Relaxed structures: P-3m1 ZrSe2(0001) on P63mc ZnO(0001)B

3 cells of ZrSe2(0001) on 4 of ZnO(0001)B, with [01-10] along [11-20]; the film is strained by −1.7% and −1.7% in the plane and +2.6% along its normal. The learned potential PET-MAD placed the film on the substrate, for up to three pairs of terminations. DFT then relaxed up to 6 Å on each side of the interface, with the rest of the substrate held and the rest of the film rigid, and the same atoms of each slab alone.

The interface (36 O, 24 Se, 36 Zn and 12 Zr atoms), relaxed in r2SCAN+rVV10:
108
Lattice="6.4641 0 0 3.232 5.5981 0 0 0 60.48" pbc="T T F"
Zn 3.262 1.895 7.088
Zn 6.437 1.898 7.093
Zn 4.85 4.635 7.093
O 1.617 0.942 7.348
O 4.85 0.963 7.361
O 3.241 3.739 7.36
O 6.46 3.741 7.364
Zn 4.848 0.887 9.295
Zn 3.189 3.76 9.299
Zn 6.507 3.761 9.301
Zn 1.617 0.937 9.432
O 3.239 1.874 9.975
O 6.459 1.873 9.975
O 4.848 4.663 9.975
O 8.081 4.67 10.013
Zn 3.232 1.866 11.95
Zn 6.464 1.866 11.95
Zn 4.848 4.665 11.95
Zn 8.08 4.665 11.95
O 1.616 0.933 12.575
O 4.848 0.933 12.575
O 3.232 3.732 12.575
O 6.464 3.732 12.575
Zn 1.616 0.933 14.551
Zn 4.848 0.933 14.551
Zn 3.232 3.732 14.551
Zn 6.464 3.732 14.551
O 3.232 1.866 15.176
O 6.464 1.866 15.176
O 4.848 4.665 15.176
O 8.08 4.665 15.176
Zn 3.232 1.866 17.151
Zn 6.464 1.866 17.151
Zn 4.848 4.665 17.151
Zn 8.08 4.665 17.151
O 1.616 0.933 17.777
O 4.848 0.933 17.777
O 3.232 3.732 17.777
O 6.464 3.732 17.777
Zn 1.616 0.933 19.752
Zn 4.848 0.933 19.752
Zn 3.232 3.732 19.752
Zn 6.464 3.732 19.752
O 3.232 1.866 20.378
O 6.464 1.866 20.378
O 4.848 4.665 20.378
O 8.08 4.665 20.378
Zn 3.232 1.866 22.353
Zn 6.464 1.866 22.353
Zn 4.848 4.665 22.353
Zn 8.08 4.665 22.353
O 1.616 0.933 22.979
O 4.848 0.933 22.979
O 3.232 3.732 22.979
O 6.464 3.732 22.979
Zn 4.846 0.931 24.922
Zn 1.614 0.887 24.969
Zn 3.268 3.752 24.968
Zn 6.424 3.753 24.969
O 3.228 1.866 25.505
O 6.465 1.866 25.505
O 8.079 4.661 25.505
O 4.845 4.664 25.746
Zn 3.325 1.809 27.455
Zn 6.366 1.809 27.455
Zn 8.078 4.772 27.455
Zn 4.846 4.663 27.84
O 4.846 0.93 28.133
O 1.613 1.048 28.2
O 3.128 3.671 28.203
O 6.561 3.673 28.196
Zn 8.077 2.797 29.168
Se 4.762 0.943 31.446
Se 7.994 2.809 31.54
Se 4.761 4.676 31.454
Zr 2.644 0.891 33.084
Zr 5.776 2.803 33.08
Zr 9.098 4.731 33.083
Se 6.935 0.967 34.666
Se 3.657 2.812 34.667
Se 6.929 4.645 34.665
Se 4.759 0.941 37.703
Se 7.991 2.807 37.703
Se 4.759 4.673 37.703
Zr 2.607 0.943 39.303
Zr 5.839 2.809 39.303
Zr 9.071 4.675 39.303
Se 6.914 0.943 40.902
Se 3.682 2.809 40.902
Se 6.914 4.675 40.902
Se 4.759 0.941 44.056
Se 7.991 2.807 44.056
Se 4.759 4.673 44.056
Zr 2.607 0.943 45.656
Zr 5.839 2.809 45.656
Zr 9.071 4.675 45.656
Se 6.914 0.943 47.255
Se 3.682 2.809 47.255
Se 6.914 4.675 47.255
Se 4.755 0.948 50.261
Se 7.987 2.814 50.261
Se 4.755 4.68 50.261
Zr 2.602 0.94 51.847
Zr 5.833 2.806 51.847
Zr 9.066 4.672 51.847
Se 6.91 0.948 53.44
Se 3.678 2.814 53.44
Se 6.91 4.68 53.44

The strained slab of P-3m1 ZrSe2(0001) alone (24 Se and 12 Zr atoms), relaxed in r2SCAN+rVV10:
36
Lattice="6.4641 0 0 3.232 5.5981 0 0 0 35.84" pbc="T T F"
Se 4.755 0.947 6.963
Se 7.988 2.814 6.961
Se 4.755 4.681 6.962
Zr 2.598 0.941 8.556
Zr 5.83 2.807 8.553
Zr 9.062 4.673 8.557
Se 6.912 0.952 10.142
Se 3.683 2.817 10.144
Se 6.913 4.683 10.143
Se 4.761 0.934 13.142
Se 7.993 2.8 13.142
Se 4.761 4.666 13.142
Zr 2.609 0.935 14.742
Zr 5.841 2.801 14.742
Zr 9.073 4.667 14.742
Se 6.916 0.936 16.341
Se 3.684 2.802 16.341
Se 6.916 4.668 16.341
Se 4.761 0.934 19.495
Se 7.993 2.8 19.495
Se 4.761 4.666 19.495
Zr 2.609 0.935 21.095
Zr 5.841 2.801 21.095
Zr 9.073 4.667 21.095
Se 6.916 0.936 22.694
Se 3.684 2.802 22.694
Se 6.916 4.668 22.694
Se 4.757 0.94 25.701
Se 7.989 2.806 25.701
Se 4.757 4.673 25.701
Zr 2.603 0.932 27.286
Zr 5.835 2.798 27.286
Zr 9.067 4.664 27.286
Se 6.912 0.94 28.879
Se 3.68 2.806 28.879
Se 6.912 4.672 28.879

The interface (36 O, 24 Se, 36 Zn and 12 Zr atoms), relaxed in r2SCAN+rVV10:
108
Lattice="6.4641 0 0 3.232 5.5981 0 0 0 60.48" pbc="T T F"
O 6.467 0.006 6.732
Zn 1.461 0.849 7.758
Zn 5.008 0.848 7.757
Zn 3.236 3.92 7.755
O 3.234 1.876 8.19
Zn 6.466 3.741 8.394
O 6.464 1.903 8.65
O 4.874 4.66 8.655
O 8.056 4.659 8.653
Zn 3.234 1.869 10.269
Zn 6.466 1.839 10.6
Zn 4.822 4.685 10.604
Zn 8.108 4.684 10.602
O 1.668 0.968 11.136
O 4.8 0.967 11.134
O 3.234 3.676 11.135
O 6.465 3.735 11.171
Zn 1.616 0.933 13.115
Zn 4.848 0.933 13.115
Zn 3.232 3.732 13.115
Zn 6.464 3.732 13.115
O 3.232 1.866 13.74
O 6.464 1.866 13.74
O 4.848 4.665 13.74
O 8.08 4.665 13.74
Zn 3.232 1.866 15.716
Zn 6.464 1.866 15.716
Zn 4.848 4.665 15.716
Zn 8.08 4.665 15.716
O 1.616 0.933 16.341
O 4.848 0.933 16.341
O 3.232 3.732 16.341
O 6.464 3.732 16.341
Zn 1.616 0.933 18.317
Zn 4.848 0.933 18.317
Zn 3.232 3.732 18.317
Zn 6.464 3.732 18.317
O 3.232 1.866 18.942
O 6.464 1.866 18.942
O 4.848 4.665 18.942
O 8.08 4.665 18.942
Zn 3.232 1.866 20.918
Zn 6.464 1.866 20.918
Zn 4.848 4.665 20.918
Zn 8.08 4.665 20.918
O 1.616 0.933 21.543
O 4.848 0.933 21.543
O 3.232 3.732 21.543
O 6.464 3.732 21.543
Zn 1.616 0.933 23.519
Zn 4.848 0.933 23.519
Zn 3.232 3.732 23.519
Zn 6.464 3.732 23.519
O 3.232 1.866 24.144
O 6.464 1.866 24.144
O 4.848 4.665 24.144
O 8.08 4.665 24.144
Zn 3.227 1.861 26.113
Zn 6.475 1.865 26.113
Zn 4.846 4.677 26.112
Zn 8.081 4.667 26.105
O 1.617 0.936 26.675
O 4.852 0.918 26.76
O 3.217 3.74 26.759
O 6.478 3.745 26.758
Zn 1.619 0.94 28.695
Zn 4.86 1.177 28.71
Zn 3.439 3.61 28.708
Zn 6.253 3.625 28.706
O 3.206 1.842 29.229
O 6.507 1.862 29.228
O 4.84 4.712 29.228
Se 8.096 4.703 31.74
Se 4.863 2.836 31.848
Se 1.631 0.971 31.855
Zr 5.949 0.979 33.413
Zr 2.713 2.825 33.413
Zr 5.93 4.704 33.411
Se 3.794 0.961 35.001
Se 7.024 2.848 35.001
Se 3.775 4.701 35.002
Se 1.637 0.98 38.036
Se 4.869 2.846 38.036
Se 8.101 4.712 38.036
Zr 5.949 0.982 39.636
Zr 2.717 2.848 39.636
Zr 5.949 4.714 39.636
Se 3.792 0.982 41.235
Se 7.024 2.848 41.235
Se 3.792 4.714 41.235
Se 1.637 0.98 44.389
Se 4.869 2.846 44.389
Se 8.101 4.712 44.389
Zr 5.949 0.982 45.988
Zr 2.717 2.848 45.988
Zr 5.949 4.714 45.988
Se 3.792 0.982 47.587
Se 7.024 2.848 47.587
Se 3.792 4.714 47.587
Se 1.633 0.987 50.594
Se 4.865 2.853 50.594
Se 8.097 4.719 50.594
Zr 5.944 0.979 52.179
Zr 2.712 2.845 52.179
Zr 5.944 4.711 52.179
Se 3.788 0.986 53.772
Se 7.02 2.852 53.772
Se 3.788 4.718 53.772
